Relaxed point defects in Tl3NbS4 (Fdd2)

Each is one defect in a periodic cell, named by the atoms that it adds and removes. Nearby atoms may have rearranged, and its site needn't be the most stable one. Unless it was free, the lattice is the bulk crystal's, which may come from another functional.

One Nb vacancy (Nb15S64Tl48, charge -4, atomic moments summing to 0.7 μB), loosely relaxed in r2SCAN+rVV10:
127
Lattice="14.3222 0 -4.1861 0 -15.3318 4.1861 0 0 -16.7444" pbc="T T T"
S 12.654 -1.207 -18.767
S 11.992 -7.014 -17.986
S 12.847 -12.41 -17.026
Tl 11.49 -3.707 -17.039
S 9.087 -9.002 -16.82
S 9.596 -1.076 -16.672
Tl 7.601 -3.745 -16.498
Nb 10.744 -7.567 -16.171
S 4.648 -0.69 -15.938
S 14.299 -5.199 -15.566
S 9.782 -5.71 -15.207
Tl 4.194 -3.863 -15.09
Tl 10.157 -11.438 -14.963
S 4.554 -9.547 -14.982
S 12.753 -1.946 -14.763
S 12.088 -8.664 -14.662
Tl 7.156 -7.765 -14.671
S 2.27 -6.579 -14.683
Tl 0.498 -3.835 -14.366
Tl 13.901 -11.426 -14.336
Nb 3.514 -0.063 -14.072
Nb 10.923 -15.194 -13.901
Nb 13.848 -3.74 -13.891
S 7.187 -2.52 -13.533
S 7.142 -12.926 -13.254
S 2.652 -1.91 -13.012
S 11.759 -13.333 -12.835
Tl 3.993 -12.824 -12.783
S 5.572 -5.773 -12.755
Tl 10.352 -2.497 -12.748
S 8.893 -9.693 -12.638
Tl 0.132 -8.028 -12.514
Tl 10.358 -6.755 -12.41
Tl 3.802 -8.491 -12.314
Tl 14.222 -7.296 -12.332
S 12.426 -4.616 -12.332
S 1.773 -10.771 -12.18
Nb 6.706 -3.995 -11.888
Nb 7.63 -11.351 -11.712
S 14.3 -10.179 -11.327
S 5.687 -10.559 -10.76
S 8.627 -4.642 -10.792
Tl 7.239 -15.012 -10.551
Tl 11.197 -10.321 -10.568
Tl 3.137 -5.156 -10.638
S 1.787 -13.991 -10.455
Tl 7.178 -7.642 -10.532
S 12.473 -1.344 -10.507
S 5.316 -3.102 -10.311
Tl 6.919 -0.315 -10.214
Tl 11.07 -14.494 -10.092
Tl 3.173 -0.976 -10.075
S 8.875 -12.299 -10.045
S 11.832 -7.035 -9.623
S 2.32 -8.346 -9.481
S 12.906 -12.395 -8.69
Tl 2.998 -11.576 -8.688
Tl 11.316 -3.726 -8.712
S 1.501 -3.214 -8.644
S 4.94 -14.257 -8.495
S 8.948 -9.071 -8.362
S 5.326 -6.375 -8.416
S 9.425 -1.052 -8.361
Tl 0.118 -15.254 -8.183
Tl 6.719 -11.57 -7.971
Tl 7.325 -3.671 -8.031
S 4.986 -0.544 -7.86
Nb 10.597 -7.587 -7.787
Nb 3.618 -7.733 -7.709
S 9.561 -14.545 -7.359
S 14.1 -5.288 -7.045
S 9.634 -5.753 -6.78
S 4.514 -9.591 -6.702
Tl 10.209 -11.48 -6.459
Tl 4.21 -3.213 -6.533
S 1.864 -13.301 -6.291
S 11.97 -8.645 -6.302
S 12.536 -2.001 -6.316
Tl 7.128 -7.724 -6.244
S 2.277 -6.666 -6.189
Tl 14.077 -11.687 -5.892
Tl 0.413 -4.077 -5.802
Nb 10.815 -15.251 -5.608
Nb 0.529 -11.627 -5.486
Nb 13.782 -3.702 -5.464
S 6.993 -12.728 -5.027
S 7.283 -2.308 -4.975
S 11.702 -13.424 -4.531
S 2.39 -2.503 -4.503
S 5.61 -5.64 -4.436
S 8.858 -9.623 -4.191
Tl 14.271 -7.338 -4.166
Tl 0.329 -0.238 -4.225
Tl 0.016 -8.045 -4.119
Tl 10.503 -6.778 -4.053
Tl 10.368 -2.468 -4.143
Tl 0.234 -15.203 -4.039
Tl 3.875 -8.484 -3.907
Tl 3.828 -13.019 -3.844
S 1.726 -10.605 -3.848
S 12.563 -4.557 -3.721
Nb 6.738 -3.937 -3.459
Nb 7.572 -11.328 -3.354
S 14.248 -10.099 -2.822
Tl 2.958 -4.801 -2.73
Tl 3.5 -0.801 -2.54
S 8.669 -4.667 -2.435
S 5.728 -10.493 -2.266
Tl 11.144 -10.37 -2.191
Tl 7.181 -7.658 -2.184
Tl 7.083 -0.315 -2.105
S 1.569 -13.895 -1.971
Tl 6.597 -14.923 -1.874
Tl 10.822 -14.585 -1.927
S 5.384 -3.129 -1.809
S 8.795 -12.397 -1.738
S 2.426 -8.434 -1.133
Tl 3.123 -11.941 -0.37
S 1.452 -2.954 -0.404
Tl 0.074 -0.032 -0.241
S 5.384 -6.37 0.011
S 5.265 -14.014 0.249
Tl 6.795 -11.582 0.516
Nb 3.657 -7.746 0.642
S 9.659 -14.549 1.07
S 1.669 -13.37 2.002
Nb 0.459 -11.654 2.905

One Tl vacancy (Nb16S64Tl47, charge -1), relaxed in r2SCAN+rVV10:
127
Lattice="14.3222 0 -4.1861 0 -15.3318 4.1861 0 0 -16.7444" pbc="T T T"
S 12.46 -1.331 -18.847
S 11.983 -7.003 -17.909
S 12.797 -12.377 -17.043
Tl 11.444 -3.747 -16.978
S 9.041 -9.019 -16.764
S 9.422 -1.076 -16.731
Tl 7.625 -3.795 -16.426
Nb 10.73 -7.615 -16.112
S 4.806 -0.718 -15.79
S 14.301 -5.203 -15.462
S 4.543 -9.549 -15.058
S 9.808 -5.772 -15.083
Tl 10.092 -11.465 -14.914
Tl 4.247 -3.856 -14.919
S 12.706 -1.946 -14.8
Tl 7.166 -7.656 -14.673
S 12.076 -8.753 -14.641
S 2.245 -6.589 -14.643
Tl 13.894 -11.466 -14.311
Tl 0.443 -3.866 -14.319
Nb 10.781 -15.255 -13.991
Nb 3.557 -0.075 -13.999
Nb 13.907 -3.646 -13.867
S 7.137 -12.836 -13.389
S 7.173 -2.495 -13.404
S 11.697 -13.418 -12.951
S 2.641 -1.913 -12.956
Tl 10.367 -2.548 -12.757
Tl 3.982 -12.772 -12.707
S 8.768 -9.566 -12.678
S 5.558 -5.758 -12.679
Tl 0.007 -0.001 -12.487
Tl 0.123 -8.028 -12.444
Tl 14.206 -7.284 -12.447
Tl 3.814 -8.518 -12.322
Tl 10.524 -6.79 -12.332
S 1.74 -10.779 -12.223
S 12.598 -4.529 -12.209
Nb 7.603 -11.314 -11.781
Nb 6.724 -4.01 -11.786
S 5.644 -10.626 -10.774
S 8.681 -4.704 -10.775
Tl 11.223 -10.222 -10.658
Tl 3.098 -5.1 -10.662
S 1.872 -14.003 -10.477
Tl 7.163 -7.66 -10.532
S 12.393 -1.357 -10.491
Tl 7.309 -14.977 -10.374
Tl 6.969 -0.344 -10.367
S 5.404 -3.106 -10.151
Tl 11.101 -14.471 -10.127
S 8.917 -12.222 -10.145
Tl 3.217 -0.854 -10.136
S 2.339 -8.33 -9.535
S 11.961 -6.95 -9.516
S 12.722 -12.246 -8.72
Tl 11.362 -3.725 -8.656
S 1.595 -3.08 -8.71
Tl 2.895 -11.577 -8.608
Tl 14.313 -0.002 -8.517
S 4.915 -14.252 -8.37
S 9.031 -9.017 -8.396
S 5.286 -6.314 -8.393
S 9.367 -1.088 -8.353
Tl 6.725 -11.548 -8.064
Tl 7.574 -3.798 -8.063
Nb 3.597 -7.716 -7.74
Nb 10.71 -7.608 -7.732
S 9.47 -14.656 -7.446
S 4.839 -0.683 -7.435
S 0.021 -10.114 -7.085
S 4.523 -9.561 -6.713
S 9.771 -5.782 -6.69
Tl 10.08 -11.497 -6.586
Tl 4.223 -3.843 -6.588
S 1.62 -13.368 -6.43
S 12.706 -1.913 -6.384
S 12.068 -8.744 -6.272
Tl 7.158 -7.674 -6.297
S 2.254 -6.581 -6.266
Tl 13.856 -11.518 -5.981
Tl 0.446 -3.815 -5.972
Nb 10.722 -15.293 -5.646
Nb 3.583 -0.037 -5.641
Nb 0.412 -11.672 -5.493
Nb 13.895 -3.651 -5.498
S 7.146 -12.831 -5.023
S 7.193 -2.499 -5.016
S 11.662 -13.458 -4.607
S 2.647 -1.873 -4.604
Tl 3.946 -12.777 -4.376
S 8.788 -9.581 -4.286
S 5.532 -5.754 -4.289
Tl 10.347 -2.571 -4.331
Tl 0.11 -8.017 -4.082
Tl 14.207 -7.335 -4.086
Tl 3.789 -8.545 -3.973
Tl 10.52 -6.811 -3.965
S 1.714 -10.792 -3.829
S 12.596 -4.563 -3.846
Nb 7.592 -11.318 -3.406
Nb 6.731 -4.021 -3.408
S 14.296 -10.179 -2.931
S 0.029 -5.169 -2.923
S 5.636 -10.615 -2.403
S 8.686 -4.723 -2.407
Tl 11.154 -10.243 -2.264
Tl 3.171 -5.1 -2.258
Tl 7.154 -7.674 -2.16
S 1.914 -13.976 -2.122
Tl 7.303 -14.99 -1.974
Tl 7.057 -0.346 -1.978
Tl 10.964 -14.479 -1.869
Tl 3.364 -0.859 -1.864
S 8.892 -12.225 -1.752
S 5.435 -3.112 -1.753
S 2.365 -8.376 -1.144
Tl 2.943 -11.609 -0.286
S 1.53 -2.956 -0.305
Tl 0.001 -0.001 -0.06
S 4.938 -14.242 0.027
S 5.289 -6.312 -0.019
Tl 6.723 -11.521 0.329
Nb 3.609 -7.722 0.644
S 9.529 -14.607 0.965
S 1.611 -13.433 1.992
Nb 0.432 -11.688 2.876

One interstitial S atom (Nb16S65Tl48, charge -2), relaxed in r2SCAN+rVV10:
129
Lattice="14.3222 0 -4.1861 0 -15.3318 4.1861 0 0 -16.7444" pbc="T T T"
S 12.458 -1.328 -18.808
S 11.992 -6.949 -17.891
S 12.792 -12.227 -16.972
Tl 11.463 -3.825 -17.016
S 9.379 -1.048 -16.752
S 9.025 -8.973 -16.746
Tl 7.711 -3.864 -16.546
Nb 10.745 -7.61 -16.102
S 4.963 -0.673 -15.765
S 4.606 -9.577 -15.012
S 9.866 -5.772 -15.042
Tl 10.102 -11.416 -14.897
S 12.952 -1.828 -14.895
S 12.086 -8.8 -14.669
S 2.251 -6.685 -14.576
Tl 4.402 -3.99 -14.627
Tl 7.164 -7.541 -14.537
Tl 13.961 -11.432 -14.317
Tl 0.532 -3.88 -14.322
Tl 7.363 -0.022 -14.141
Nb 10.774 -15.245 -13.982
Nb 3.631 -0.053 -14.025
Nb 13.89 -3.628 -13.86
S 7.028 -3.021 -13.697
S 7.205 -12.902 -13.548
Tl 10.143 -2.568 -13.354
S 2.597 -1.842 -13.006
S 11.688 -13.411 -12.92
Tl 4.055 -12.892 -12.881
S 8.606 -9.62 -12.614
Tl 0.163 -8.042 -12.463
Tl 14.111 -7.229 -12.487
S 5.595 -5.847 -12.421
S 1.801 -10.815 -12.254
Tl 3.887 -8.584 -12.251
S 12.391 -4.419 -12.307
Tl 10.495 -6.936 -12.245
Nb 7.522 -11.479 -11.83
Nb 6.976 -4.067 -11.599
S 14.259 -10.119 -11.271
S 0.025 -5.2 -11.235
S 5.48 -11.055 -10.856
S 8.791 -2.508 -10.884
Tl 11.086 -10.304 -10.652
Tl 3.287 -5.109 -10.676
S 2.011 -13.952 -10.581
S 12.34 -1.211 -10.59
S 8.468 -5.623 -10.507
Tl 6.812 -7.866 -10.379
S 8.862 -12.375 -10.207
S 5.415 -3.111 -10.187
Tl 3.303 -0.905 -10.238
Tl 10.99 -14.494 -10.1
Tl 7.019 -0.362 -10.1
S 2.284 -8.347 -9.504
S 12.042 -6.981 -9.545
Tl 10.959 -3.818 -9.271
S 12.811 -12.35 -8.658
Tl 2.99 -11.528 -8.661
S 1.479 -3.007 -8.551
Tl 0.043 -15.197 -8.48
S 9.103 -9.074 -8.369
Tl 0.032 -0.023 -8.43
Tl 14.232 -0.039 -8.445
S 4.913 -14.319 -8.261
S 5.136 -6.211 -8.329
Tl 6.794 -11.64 -8.073
Tl 7.682 -3.646 -8.114
S 9.518 -0.732 -8.038
Nb 10.747 -7.593 -7.764
Nb 3.509 -7.687 -7.697
S 4.755 -0.681 -7.365
S 9.401 -14.252 -7.271
S 4.528 -9.507 -6.718
S 9.793 -5.779 -6.73
Tl 4.109 -3.847 -6.577
S 1.632 -13.385 -6.39
Tl 10.154 -11.36 -6.425
Tl 7.167 -7.597 -6.396
S 12.714 -1.93 -6.428
S 12.088 -8.683 -6.252
S 2.148 -6.569 -6.227
Tl 13.933 -11.386 -5.929
Tl 0.182 -3.823 -5.853
Nb 10.695 -15.14 -5.612
Nb 3.499 -0.045 -5.581
Nb 0.433 -11.651 -5.501
Nb 13.899 -3.641 -5.506
S 7.176 -2.427 -5.054
S 7.08 -12.68 -4.986
S 11.794 -13.363 -4.637
S 2.562 -1.891 -4.575
S 5.51 -5.73 -4.351
Tl 10.35 -2.511 -4.424
Tl 3.977 -12.773 -4.33
Tl 14.258 0.001 -4.264
S 8.704 -9.417 -4.222
Tl 0.15 -8.005 -4.06
Tl 14.242 -7.265 -4.116
Tl 3.827 -8.497 -3.957
Tl 10.583 -6.781 -4.025
S 1.767 -10.756 -3.871
S 12.604 -4.513 -3.83
Nb 6.737 -4.003 -3.496
Nb 7.567 -11.206 -3.36
S 14.293 -10.101 -2.899
S 0.121 -5.215 -2.854
S 8.714 -4.725 -2.568
S 5.608 -10.576 -2.325
Tl 11.157 -10.155 -2.262
Tl 3.216 -5.092 -2.167
S 1.852 -13.939 -2.077
Tl 7.128 -7.596 -2.107
Tl 7.089 -0.397 -2.06
Tl 7.25 -14.86 -1.929
Tl 11.082 -14.38 -1.914
S 8.924 -12.171 -1.782
S 5.491 -3.126 -1.78
Tl 3.369 -0.881 -1.822
S 2.41 -8.392 -1.11
S 1.511 -2.907 -0.288
Tl 2.958 -11.586 -0.22
S 4.838 -14.243 0.086
S 5.279 -6.286 0.081
Tl 6.757 -11.494 0.368
Nb 3.636 -7.762 0.703
S 9.589 -14.621 0.918
S 1.457 -13.454 1.942
Nb 0.414 -11.65 2.878

One interstitial S atom (Nb16S65Tl48, charge -1, atomic moments summing to 0.6 μB), relaxed in r2SCAN+rVV10:
129
Lattice="14.3222 0 -4.1861 0 -15.3318 4.1861 0 0 -16.7444" pbc="T T T"
S 12.449 -1.309 -18.845
S 11.956 -6.934 -17.909
S 12.814 -12.292 -16.98
Tl 11.408 -3.822 -17.039
S 8.999 -8.967 -16.772
S 9.401 -1.056 -16.744
Tl 7.615 -3.821 -16.478
Nb 10.708 -7.591 -16.12
S 4.858 -0.642 -15.817
S 14.294 -5.216 -15.433
S 9.827 -5.752 -15.055
S 4.573 -9.578 -15.028
Tl 10.09 -11.417 -14.924
S 12.89 -1.84 -14.887
Tl 4.331 -3.978 -14.758
S 12.064 -8.778 -14.698
Tl 7.161 -7.598 -14.572
S 2.261 -6.623 -14.613
Tl 13.934 -11.418 -14.283
Tl 0.452 -3.862 -14.294
Nb 10.757 -15.239 -14.006
Nb 3.589 -0.052 -14.021
Nb 13.878 -3.626 -13.875
S 6.965 -2.707 -13.592
S 7.212 -12.893 -13.44
Tl 10.187 -2.452 -13.205
S 11.665 -13.387 -12.973
S 2.572 -1.851 -13.008
Tl 4.05 -12.828 -12.803
S 8.679 -9.598 -12.606
S 5.538 -5.801 -12.56
Tl 0.129 -8.033 -12.507
Tl 14.146 -7.225 -12.509
Tl 3.843 -8.572 -12.288
Tl 10.555 -6.883 -12.296
S 12.421 -4.397 -12.28
S 1.775 -10.777 -12.201
Nb 7.583 -11.423 -11.77
Nb 6.8 -4.014 -11.704
S 14.26 -10.068 -11.237
S 5.557 -10.916 -10.79
Tl 3.185 -5.157 -10.669
S 8.855 -3.002 -10.683
Tl 11.114 -10.226 -10.621
S 8.376 -5.581 -10.638
S 1.964 -13.929 -10.524
S 12.458 -1.248 -10.495
Tl 6.828 -7.897 -10.435
Tl 3.31 -0.873 -10.258
Tl 7.318 -15.119 -10.22
Tl 11.027 -14.442 -10.182
S 5.315 -3.131 -10.202
Tl 7.118 -0.452 -10.208
S 8.92 -12.28 -10.12
S 2.307 -8.383 -9.494
S 11.993 -6.889 -9.515
Tl 11.267 -3.663 -8.774
Tl 2.991 -11.549 -8.659
S 12.822 -12.334 -8.635
S 1.507 -3.022 -8.612
Tl 0.027 -15.217 -8.456
S 9.024 -8.98 -8.417
S 4.919 -14.314 -8.296
S 5.178 -6.284 -8.344
Tl 7.557 -3.861 -8.074
S 9.568 -0.821 -8.144
Tl 6.759 -11.634 -8.014
Nb 10.697 -7.55 -7.761
Nb 3.534 -7.731 -7.689
S 9.498 -14.511 -7.355
S 4.793 -0.698 -7.422
S 4.533 -9.552 -6.685
S 9.778 -5.733 -6.693
Tl 10.132 -11.398 -6.564
Tl 4.143 -3.838 -6.578
S 1.613 -13.355 -6.41
S 12.744 -1.894 -6.363
S 12.044 -8.69 -6.291
Tl 7.153 -7.646 -6.319
S 2.18 -6.589 -6.233
Tl 13.95 -11.357 -5.924
Tl 0.287 -3.862 -5.927
Nb 10.812 -15.149 -5.6
Nb 3.55 -0.052 -5.631
Nb 0.437 -11.626 -5.49
Nb 13.906 -3.642 -5.471
S 7.142 -12.844 -4.968
S 7.187 -2.452 -5.023
S 11.794 -13.309 -4.619
S 2.606 -1.894 -4.619
Tl 4.008 -12.764 -4.371
Tl 10.346 -2.524 -4.38
S 8.752 -9.546 -4.286
S 5.51 -5.716 -4.323
Tl 0.04 -15.328 -4.249
Tl 14.32 -15.328 -4.188
Tl 0.115 -8 -4.101
Tl 14.215 -7.279 -4.14
Tl 10.521 -6.787 -3.988
S 1.777 -10.746 -3.857
Tl 3.829 -8.504 -3.93
S 12.586 -4.536 -3.827
Nb 7.6 -11.3 -3.383
Nb 6.725 -3.997 -3.442
S 14.299 -10.091 -2.862
S 0.091 -5.185 -2.858
S 8.683 -4.723 -2.463
S 5.633 -10.634 -2.379
Tl 11.162 -10.198 -2.263
Tl 7.131 -7.642 -2.158
Tl 3.188 -5.1 -2.195
S 1.884 -13.951 -2.096
Tl 7.285 -14.929 -1.985
Tl 7.056 -0.375 -2.02
Tl 11.061 -14.384 -1.877
S 5.442 -3.107 -1.761
Tl 3.336 -0.884 -1.848
S 8.921 -12.197 -1.741
S 2.384 -8.399 -1.122
S 1.527 -2.946 -0.252
Tl 2.975 -11.597 -0.244
S 4.887 -14.254 0.039
S 5.29 -6.323 0.031
Tl 6.748 -11.524 0.353
Nb 3.619 -7.756 0.677
S 9.534 -14.626 0.919
S 1.568 -13.401 1.978
Nb 0.439 -11.644 2.906
Tl 0.003 -15.327 4.136

One interstitial S atom (Nb16S65Tl48, charge -3, atomic moments summing to 0.7 μB), relaxed in r2SCAN+rVV10:
129
Lattice="14.3222 0 -4.1861 0 -15.3318 4.1861 0 0 -16.7444" pbc="T T T"
S 12.441 -1.348 -18.769
S 11.971 -7.008 -17.915
S 12.77 -12.275 -16.966
Tl 11.482 -3.882 -16.994
S 9.013 -9.044 -16.752
S 9.343 -1.068 -16.721
Tl 7.645 -3.915 -16.551
Nb 10.731 -7.681 -16.121
S 4.987 -0.584 -15.749
S 9.84 -5.852 -15.063
S 4.583 -9.594 -15.013
Tl 10.097 -11.437 -14.864
S 12.953 -1.81 -14.869
S 12.083 -8.849 -14.681
S 2.192 -6.74 -14.58
Tl 4.326 -4.095 -14.556
Tl 7.115 -7.503 -14.514
Tl 13.951 -11.471 -14.292
Tl 0.584 -3.872 -14.294
Tl 7.384 -0.144 -14.012
Nb 3.641 -0.007 -14.001
Nb 10.763 -15.263 -13.925
Nb 13.901 -3.611 -13.848
S 6.937 -3.066 -13.798
S 7.155 -12.872 -13.568
Tl 10.019 -2.791 -13.62
S 2.591 -1.796 -12.999
S 11.673 -13.441 -12.852
Tl 4.052 -12.871 -12.846
S 8.609 -9.615 -12.618
Tl 14.115 -7.217 -12.513
S 5.598 -5.888 -12.454
Tl 0.154 -8.043 -12.435
S 12.408 -4.424 -12.31
S 1.752 -10.798 -12.243
Tl 3.903 -8.539 -12.247
Tl 10.5 -6.954 -12.238
Nb 7.511 -11.469 -11.836
Nb 6.968 -4.011 -11.604
S 14.264 -10.094 -11.278
S 0.001 -5.181 -11.242
S 8.816 -2.388 -11.125
S 5.485 -11.018 -10.841
Tl 11.078 -10.347 -10.674
Tl 3.325 -5.095 -10.705
S 8.537 -5.566 -10.571
S 12.372 -1.099 -10.621
S 2.017 -13.903 -10.541
Tl 6.851 -7.809 -10.383
S 8.854 -12.403 -10.241
S 5.403 -3.079 -10.155
Tl 3.336 -0.9 -10.24
Tl 7.055 -0.357 -10.116
Tl 10.947 -14.578 -9.964
S 12.097 -6.971 -9.581
S 2.316 -8.341 -9.498
Tl 10.905 -3.731 -9.487
S 12.811 -12.361 -8.676
Tl 3.017 -11.486 -8.639
Tl 0.048 -15.203 -8.462
S 1.487 -2.987 -8.539
S 9.183 -9.093 -8.388
Tl 14.245 -0.05 -8.42
Tl 0.096 -0.021 -8.445
S 5.157 -6.189 -8.322
S 4.916 -14.296 -8.216
Tl 7.747 -3.675 -8.186
Tl 6.839 -11.65 -8.093
S 9.524 -0.74 -8.102
Nb 10.797 -7.571 -7.804
Nb 3.519 -7.654 -7.689
S 4.758 -0.646 -7.361
S 9.439 -14.087 -7.204
S 9.806 -5.781 -6.767
S 4.527 -9.472 -6.693
Tl 4.139 -3.809 -6.612
Tl 7.199 -7.62 -6.456
S 1.64 -13.356 -6.41
Tl 10.227 -11.248 -6.353
S 12.738 -1.908 -6.38
S 12.14 -8.638 -6.276
S 2.14 -6.526 -6.247
Tl 13.941 -11.386 -5.945
Tl 0.135 -3.814 -5.834
Nb 10.732 -15.051 -5.596
Nb 3.508 -0.037 -5.565
Nb 0.428 -11.639 -5.516
Nb 13.915 -3.633 -5.474
S 7.196 -2.487 -5.132
S 7.024 -12.656 -4.986
S 2.582 -1.891 -4.568
S 11.827 -13.324 -4.531
S 5.535 -5.774 -4.375
Tl 10.364 -2.512 -4.392
Tl 3.967 -12.775 -4.324
S 8.676 -9.397 -4.205
Tl 14.283 -0.023 -4.206
Tl 0.19 -7.976 -4.086
Tl 14.211 -7.28 -4.089
Tl 10.58 -6.769 -4.061
S 1.753 -10.75 -3.876
Tl 3.815 -8.487 -3.935
S 12.618 -4.507 -3.799
Nb 6.749 -4.028 -3.542
Nb 7.53 -11.197 -3.359
S 14.273 -10.143 -2.904
S 0.126 -5.201 -2.829
S 8.721 -4.734 -2.595
S 5.575 -10.563 -2.316
Tl 11.149 -10.205 -2.28
Tl 3.224 -5.093 -2.196
Tl 7.126 -7.585 -2.085
S 1.85 -13.932 -2.041
Tl 7.088 -0.39 -1.974
Tl 7.264 -14.905 -1.918
Tl 11.047 -14.418 -1.863
S 8.884 -12.196 -1.801
S 5.495 -3.138 -1.838
Tl 3.388 -0.888 -1.799
S 2.351 -8.444 -1.106
S 1.536 -2.91 -0.271
Tl 2.948 -11.614 -0.176
S 4.858 -14.245 0.096
S 5.19 -6.288 0.058
Tl 6.749 -11.485 0.367
Nb 3.584 -7.8 0.694
S 9.573 -14.63 0.979
S 1.469 -13.478 1.99
Nb 0.393 -11.674 2.893

One interstitial Nb atom (Nb17S64Tl48, charge +5), loosely relaxed in r2SCAN+rVV10:
129
Lattice="14.3222 0 -4.1861 0 -15.3318 4.1861 0 0 -16.7444" pbc="T T T"
S 12.431 -1.397 -18.871
Tl 7.06 -0.37 -18.697
S 11.967 -6.97 -17.913
Tl 11.333 -3.812 -17.054
S 12.829 -12.37 -16.968
Tl 14.298 -0.161 -16.818
S 9.08 -9.049 -16.698
S 9.436 -1.069 -16.711
Tl 7.582 -3.74 -16.398
Nb 10.757 -7.615 -16.094
S 4.842 -0.788 -15.814
S 14.299 -5.329 -15.329
S 4.625 -9.574 -15.118
S 9.822 -5.772 -15.069
Tl 4.262 -3.935 -14.96
Tl 10.139 -11.52 -14.897
S 12.714 -1.972 -14.779
Tl 7.203 -7.592 -14.693
S 12.094 -8.788 -14.638
S 2.374 -6.627 -14.646
Tl 13.92 -11.477 -14.388
Tl 0.387 -3.953 -14.291
Nb 10.788 -15.279 -14.005
Nb 3.576 -0.173 -14.029
Nb 13.871 -3.68 -13.824
S 7.165 -12.853 -13.373
S 7.159 -2.438 -13.348
S 11.76 -13.471 -12.956
S 2.658 -2.018 -12.988
Tl 13.955 -7.146 -12.948
Tl 4.025 -12.872 -12.803
Tl 10.259 -2.556 -12.755
S 8.722 -9.556 -12.668
Tl 0.21 -8.089 -12.66
S 5.57 -5.727 -12.645
Tl 3.939 -8.555 -12.432
Tl 10.421 -6.728 -12.318
S 1.812 -10.812 -12.187
S 12.584 -4.558 -12.141
Nb 7.581 -11.321 -11.769
Nb 6.725 -3.971 -11.747
Tl 10.977 -10.137 -10.764
Tl 3.141 -4.95 -10.842
S 8.694 -4.662 -10.766
S 5.643 -10.639 -10.725
Tl 7.192 -7.625 -10.573
S 1.89 -14.106 -10.534
S 12.425 -1.342 -10.473
Tl 7.287 -14.969 -10.403
Tl 7.057 -0.35 -10.364
Tl 10.961 -14.555 -10.268
Tl 3.318 -0.908 -10.266
S 8.937 -12.187 -10.121
S 5.415 -3.092 -10.073
S 2.394 -8.207 -9.743
S 12.035 -6.928 -9.519
Tl 3.066 -11.867 -8.982
Tl 11.292 -3.647 -8.692
S 1.515 -2.982 -8.656
S 12.797 -12.398 -8.612
S 4.878 -14.296 -8.379
S 9.152 -9.011 -8.429
S 5.294 -6.29 -8.418
Tl 0.011 -0.112 -8.378
S 9.421 -1.002 -8.336
Tl 6.831 -11.539 -8.1
Tl 14.192 -7.835 -7.96
Tl 7.643 -3.751 -8.049
Nb 3.531 -7.58 -7.944
Nb 10.783 -7.584 -7.732
S 9.532 -14.587 -7.418
S 4.832 -0.519 -7.438
S 0.272 -9.855 -6.997
S 4.01 -9.541 -6.673
S 9.746 -5.818 -6.7
Tl 10.122 -11.56 -6.559
Tl 4.298 -3.506 -6.606
S 1.436 -13.467 -6.453
S 1.974 -6.71 -6.362
S 12.687 -1.96 -6.385
Tl 7.275 -7.653 -6.274
S 12.233 -8.676 -6.248
Tl 0.376 -3.737 -5.905
Tl 13.919 -11.469 -5.668
Nb 10.776 -15.223 -5.627
Nb 0.292 -11.776 -5.577
Nb 1.948 -9.016 -5.59
Nb 13.829 -3.715 -5.493
S 7.061 -2.636 -5.072
S 7.149 -12.801 -5.027
S 2.646 -1.826 -4.659
S 11.732 -13.375 -4.607
Tl 4.207 -12.882 -4.397
Tl 10.25 -2.544 -4.379
S 8.858 -9.597 -4.345
Tl 14.27 -0.06 -4.272
S 5.452 -5.937 -4.231
Tl 0 -0.006 -4.172
S 1.779 -10.813 -4.004
Tl 14.219 -7.279 -3.96
Tl 10.48 -6.775 -3.891
S 12.499 -4.577 -3.857
Nb 7.583 -11.252 -3.439
Tl 3.979 -8.435 -3.415
Nb 6.662 -4.129 -3.419
S 0.05 -5.21 -2.961
S 14.316 -10.142 -2.848
S 5.573 -10.524 -2.462
S 8.655 -4.697 -2.412
Tl 11.165 -10.248 -2.21
Tl 3.115 -5.015 -2.176
S 1.871 -13.864 -2.1
Tl 7.413 -7.624 -2.059
Tl 7.336 -15.014 -1.84
Tl 10.994 -14.427 -1.842
S 8.85 -12.2 -1.804
S 5.411 -3.136 -1.796
Tl 3.32 -0.902 -1.845
Nb 3.549 -15.276 -1.443
S 2.324 -8.475 -1.149
S 1.434 -3.017 -0.264
Tl 3.004 -11.622 -0.166
S 5.315 -6.373 -0.128
S 4.892 -14.209 0.074
Tl 6.776 -11.539 0.409
Nb 3.666 -7.769 0.594
S 9.525 -14.611 0.962
S 1.595 -13.438 2.01
Nb 0.46 -11.693 2.932
